Relaxed structures: Fm-3m Ir(100) on P4/mmm TiAl(001)

1 cell of Ir(100) on 1 of TiAl(001), with [01-1] along [100]; the film is strained by +3.5% and +3.5% in the plane and −2.5% along its normal. The learned potential PET-MAD placed the film on the substrate, for up to three pairs of terminations. DFT then relaxed up to 6 Å on each side of the interface, with the rest of the substrate held and the rest of the film rigid, and the same atoms of each slab alone.

The interface (Al3Ir7Ti3), relaxed in r2SCAN+rVV10:
13
Lattice="2.8062 0 0 0 2.8062 0 0 0 36" pbc="T T F"
Al 1.4 1.404 6.517
Ti 2.805 0 8.429
Al 1.402 1.403 10.468
Ti 2.804 0 12.454
Al 1.401 1.403 14.497
Ti 2.803 2.806 16.563
Ir 1.395 1.407 18.299
Ir 2.801 0.001 20.271
Ir 1.397 1.404 22.089
Ir 2.8 0.001 23.966
Ir 1.398 1.404 25.849
Ir 2.802 2.805 27.735
Ir 1.401 1.4 29.484

The strained slab of Fm-3m Ir(100) alone (Ir7), relaxed in r2SCAN+rVV10:
7
Lattice="2.8062 0 0 0 2.8062 0 0 0 25.6" pbc="T T F"
Ir 1.394 1.405 7.297
Ir 2.797 0.002 9.039
Ir 1.394 1.405 10.92
Ir 2.797 0.002 12.8
Ir 1.395 1.405 14.682
Ir 2.799 2.806 16.568
Ir 1.398 1.401 18.317

The interface (Al3Ir7Ti3), relaxed in r2SCAN+rVV10:
13
Lattice="2.8062 0 0 0 2.8062 0 0 0 35.84" pbc="T T F"
Ti 2.801 2.805 6.55
Al 1.402 1.406 8.469
Ti 2.805 0 10.487
Al 1.402 1.403 12.488
Ti 2.804 0 14.502
Al 1.401 1.403 16.571
Ir 2.804 0 18.211
Ir 1.401 1.403 20.121
Ir 2.804 0.001 21.957
Ir 1.401 1.403 23.834
Ir 2.805 0.001 25.716
Ir 1.403 1.401 27.603
Ir 0.002 2.802 29.352
